Relaxed structures: P42/nmc ZrO2(001) on P63/mmc BN(0001)

5 cells of ZrO2(001) on 12 of BN(0001), with [110] along [11-20]; the film is strained by +2.3% and −1.6% in the plane and +0.2% along its normal. The learned potential PET-MAD placed the film on the substrate, for up to three pairs of terminations. DFT then relaxed up to 6 Å on each side of the interface, with the rest of the substrate held and the rest of the film rigid, and the same atoms of each slab alone.

The interface (72 B, 72 N, 70 O and 35 Zr atoms), relaxed in r2SCAN+rVV10:
249
Lattice="5.0046 0 0 -2.5023 13.0023 0 0 0 50.4" pbc="T T F"
N 1.268 0.723 6.616
N 3.77 0.723 6.616
B 0.017 1.445 6.616
B 2.519 1.445 6.616
N 0.016 2.89 6.616
N 2.519 2.89 6.616
B 1.268 3.612 6.616
B 3.77 3.612 6.616
N 1.268 5.057 6.616
N 3.77 5.057 6.616
B 0.017 5.779 6.616
B 2.519 5.779 6.616
N 0.016 7.224 6.616
N 2.519 7.224 6.616
B -1.235 7.946 6.616
B 1.268 7.946 6.616
N -1.235 9.391 6.616
N 1.268 9.391 6.616
B 0.017 10.113 6.616
B 2.519 10.113 6.616
N 0.016 11.558 6.616
N 2.519 11.558 6.616
B -1.235 12.28 6.616
B 1.268 12.28 6.616
B 1.242 0.713 9.939
B 3.744 0.713 9.939
N -0.01 1.436 9.939
N 2.493 1.436 9.939
B -0.01 2.88 9.939
B 2.493 2.88 9.939
N 1.241 3.603 9.939
N 3.744 3.603 9.939
B 1.242 5.047 9.939
B 3.744 5.047 9.939
N -0.01 5.77 9.939
N 2.493 5.77 9.939
B -0.01 7.214 9.939
B 2.493 7.214 9.939
N -1.261 7.937 9.939
N 1.241 7.937 9.939
B -1.261 9.381 9.939
B 1.242 9.381 9.939
N -0.01 10.104 9.939
N 2.493 10.104 9.939
B -0.01 11.548 9.939
B 2.493 11.548 9.939
N -1.261 12.271 9.939
N 1.241 12.271 9.939
N 1.251 0.722 13.308
N 3.753 0.722 13.308
B 0 1.445 13.308
B 2.502 1.445 13.308
N 0 2.889 13.308
N 2.502 2.889 13.308
B 1.251 3.612 13.308
B 3.753 3.612 13.308
N 1.251 5.056 13.308
N 3.753 5.056 13.308
B 0 5.779 13.308
B 2.502 5.779 13.308
N 0 7.223 13.308
N 2.502 7.223 13.308
B -1.251 7.946 13.308
B 1.251 7.946 13.308
N -1.251 9.39 13.308
N 1.251 9.39 13.308
B 0 10.113 13.308
B 2.502 10.113 13.308
N 0 11.558 13.308
N 2.502 11.558 13.308
B -1.251 12.28 13.308
B 1.251 12.28 13.308
B 1.251 0.722 16.543
B 3.753 0.722 16.543
N 0 1.445 16.543
N 2.502 1.445 16.543
B 0 2.889 16.543
B 2.502 2.889 16.543
N 1.251 3.612 16.543
N 3.753 3.612 16.543
B 1.251 5.056 16.543
B 3.753 5.056 16.543
N 0 5.779 16.543
N 2.502 5.779 16.543
B 0 7.223 16.543
B 2.502 7.223 16.543
N -1.251 7.946 16.543
N 1.251 7.946 16.543
B -1.251 9.39 16.543
B 1.251 9.39 16.543
N 0 10.113 16.543
N 2.502 10.113 16.543
B 0 11.558 16.543
B 2.502 11.558 16.543
N -1.251 12.28 16.543
N 1.251 12.28 16.543
N 1.261 0.751 19.861
N 3.763 0.751 19.86
B 0.01 1.473 19.86
B 2.512 1.473 19.86
N 0.01 2.918 19.86
N 2.512 2.918 19.86
B 1.261 3.641 19.864
B 3.763 3.64 19.865
N 1.261 5.085 19.873
N 3.763 5.085 19.87
B 0.009 5.808 19.876
B 2.512 5.808 19.877
N 0.01 7.252 19.883
N 2.512 7.252 19.883
B -1.242 7.974 19.884
B 1.261 7.975 19.885
N -1.241 9.419 19.883
N 1.261 9.42 19.884
B 0.009 10.141 19.88
B 2.512 10.142 19.88
N 0.009 11.586 19.872
N 2.512 11.586 19.871
B -1.242 12.308 19.867
B 1.261 12.308 19.869
B 3.765 0.78 23.129
N 2.516 1.505 23.144
B 2.517 2.949 23.148
N 3.766 3.67 23.123
N 1.264 12.34 23.116
B 1.264 0.785 23.183
N 0.01 1.504 23.155
B 0.01 2.948 23.163
N 1.264 3.671 23.201
B 1.265 5.117 23.205
B 3.764 5.112 23.186
N 0.011 5.837 23.229
N 2.515 5.837 23.191
B 0.013 7.283 23.235
B 2.513 7.281 23.214
N -1.24 8.004 23.243
N 1.263 8.007 23.213
B -1.24 9.451 23.247
B 1.264 9.451 23.21
N 0.013 10.175 23.232
N 2.514 10.173 23.206
B 0.016 11.62 23.19
B 2.511 11.617 23.185
N -1.24 12.341 23.223
O 1.254 1.597 26.153
O 3.747 4.205 26.152
O 1.258 6.797 26.155
O -1.259 9.405 26.157
O 1.256 11.999 26.152
Zr 0.021 0.309 27.082
Zr 2.517 2.911 27.084
Zr 0.018 5.511 27.077
Zr 2.519 8.11 27.088
Zr 0.019 10.712 27.078
O 3.728 1.563 28.002
O 1.217 4.161 28.006
O -1.274 6.763 28.005
O 1.217 9.363 28.007
O -1.276 11.963 28.006
O 1.19 1.502 28.767
O 3.683 4.099 28.768
O 1.191 6.706 28.767
O -1.322 9.299 28.77
O 1.19 11.906 28.766
Zr 2.375 0.136 29.735
Zr -0.128 2.738 29.732
Zr 2.374 5.338 29.735
Zr -0.127 7.938 29.734
Zr 2.373 10.539 29.735
O 3.637 1.444 30.725
O 1.133 4.044 30.727
O 3.636 6.644 30.727
O 1.132 9.245 30.727
O -1.369 11.845 30.727
O 1.131 1.438 31.343
O 3.632 4.039 31.343
O 1.13 6.639 31.343
O -1.373 9.24 31.344
O 1.129 11.841 31.343
Zr 4.882 0.138 32.349
Zr 2.38 2.738 32.349
Zr -0.123 5.339 32.349
Zr 2.38 7.939 32.349
Zr -0.123 10.54 32.349
O 3.635 1.442 33.381
O 1.133 4.042 33.381
O 3.635 6.643 33.381
O 1.133 9.243 33.381
O -1.369 11.844 33.381
O 1.134 1.442 33.925
O 3.637 4.043 33.925
O 1.134 6.643 33.925
O -1.368 9.244 33.925
O 1.134 11.844 33.925
Zr 2.379 0.138 34.956
Zr -0.123 2.738 34.956
Zr 2.379 5.339 34.956
Zr -0.123 7.939 34.956
Zr 2.379 10.54 34.956
O 3.633 1.436 35.987
O 1.131 4.036 35.987
O 3.633 6.637 35.987
O 1.131 9.237 35.987
O -1.371 11.838 35.987
O 1.131 1.437 36.53
O 3.633 4.038 36.53
O 1.131 6.638 36.53
O -1.372 9.239 36.53
O 1.131 11.839 36.53
Zr 4.882 0.138 37.561
Zr 2.38 2.738 37.561
Zr -0.123 5.339 37.561
Zr 2.38 7.939 37.561
Zr -0.123 10.54 37.561
O 3.643 1.449 38.56
O 1.14 4.05 38.56
O 3.643 6.65 38.56
O 1.14 9.251 38.56
O -1.362 11.851 38.56
O 1.139 1.445 39.185
O 3.641 4.045 39.185
O 1.139 6.646 39.185
O -1.363 9.246 39.185
O 1.139 11.847 39.185
Zr 2.374 0.132 40.181
Zr -0.129 2.732 40.181
Zr 2.374 5.333 40.181
Zr -0.129 7.933 40.181
Zr 2.374 10.534 40.181
O 3.641 1.421 41.143
O 1.138 4.021 41.143
O 3.641 6.622 41.143
O 1.138 9.222 41.143
O -1.364 11.823 41.143
O 1.141 1.417 41.892
O 3.643 4.017 41.892
O 1.141 6.617 41.892
O -1.362 9.218 41.892
O 1.141 11.818 41.892
Zr 4.891 0.119 42.821
Zr 2.389 2.719 42.821
Zr -0.114 5.32 42.821
Zr 2.389 7.92 42.821
Zr -0.114 10.521 42.821
O 3.641 1.422 43.76
O 1.139 4.022 43.76
O 3.641 6.623 43.76
O 1.139 9.223 43.76
O -1.363 11.824 43.76

The strained slab of P42/nmc ZrO2(001) alone (70 O and 35 Zr atoms), relaxed in r2SCAN+rVV10:
105
Lattice="5.0046 0 0 -2.5023 13.0023 0 0 0 30.72" pbc="T T F"
O 1.259 1.621 6.558
O 3.762 4.222 6.557
O 1.259 6.822 6.557
O -1.243 9.423 6.558
O 1.26 12.023 6.557
Zr 0.032 0.336 7.487
Zr 2.535 2.936 7.487
Zr 0.032 5.537 7.487
Zr 2.535 8.137 7.487
Zr 0.033 10.738 7.487
O 3.726 1.573 8.41
O 1.224 4.174 8.409
O -1.279 6.774 8.41
O 1.224 9.375 8.409
O -1.279 11.975 8.41
O 1.174 1.494 9.182
O 3.677 4.094 9.182
O 1.175 6.695 9.183
O -1.328 9.295 9.183
O 1.174 11.896 9.183
Zr 2.342 0.109 10.147
Zr -0.16 2.709 10.148
Zr 2.342 5.31 10.147
Zr -0.16 7.91 10.148
Zr 2.342 10.511 10.147
O 3.603 1.42 11.139
O 1.101 4.02 11.139
O 3.603 6.62 11.139
O 1.101 9.221 11.139
O -1.401 11.822 11.139
O 1.096 1.413 11.757
O 3.599 4.013 11.757
O 1.096 6.614 11.757
O -1.406 9.214 11.757
O 1.096 11.815 11.757
Zr 4.851 0.108 12.762
Zr 2.348 2.709 12.762
Zr -0.154 5.309 12.762
Zr 2.348 7.91 12.762
Zr -0.154 10.51 12.762
O 3.604 1.412 13.794
O 1.102 4.013 13.794
O 3.604 6.613 13.794
O 1.102 9.214 13.794
O -1.401 11.814 13.794
O 1.103 1.413 14.338
O 3.605 4.013 14.338
O 1.103 6.614 14.338
O -1.399 9.214 14.338
O 1.103 11.815 14.338
Zr 2.348 0.108 15.369
Zr -0.154 2.709 15.369
Zr 2.348 5.309 15.369
Zr -0.155 7.91 15.369
Zr 2.348 10.51 15.369
O 3.602 1.406 16.4
O 1.1 4.007 16.4
O 3.602 6.607 16.4
O 1.1 9.208 16.4
O -1.403 11.808 16.4
O 1.099 1.408 16.943
O 3.602 4.008 16.943
O 1.099 6.609 16.943
O -1.403 9.209 16.943
O 1.099 11.81 16.943
Zr 4.851 0.108 17.974
Zr 2.348 2.709 17.974
Zr -0.154 5.309 17.974
Zr 2.348 7.91 17.974
Zr -0.154 10.51 17.974
O 3.611 1.42 18.973
O 1.109 4.02 18.973
O 3.611 6.621 18.973
O 1.109 9.221 18.973
O -1.393 11.822 18.973
O 1.108 1.415 19.598
O 3.61 4.016 19.598
O 1.108 6.616 19.598
O -1.395 9.217 19.598
O 1.108 11.817 19.598
Zr 2.342 0.102 20.595
Zr -0.16 2.703 20.595
Zr 2.342 5.303 20.595
Zr -0.16 7.904 20.595
Zr 2.342 10.504 20.595
O 3.609 1.391 21.556
O 1.107 3.992 21.556
O 3.609 6.592 21.556
O 1.107 9.193 21.556
O -1.395 11.793 21.556
O 1.109 1.387 22.305
O 3.612 3.987 22.305
O 1.109 6.588 22.305
O -1.393 9.188 22.305
O 1.109 11.789 22.305
Zr 4.86 0.089 23.234
Zr 2.357 2.69 23.234
Zr -0.145 5.29 23.234
Zr 2.357 7.891 23.234
Zr -0.145 10.491 23.234
O 3.61 1.393 24.173
O 1.108 3.993 24.173
O 3.61 6.593 24.173
O 1.108 9.194 24.173
O -1.395 11.794 24.173
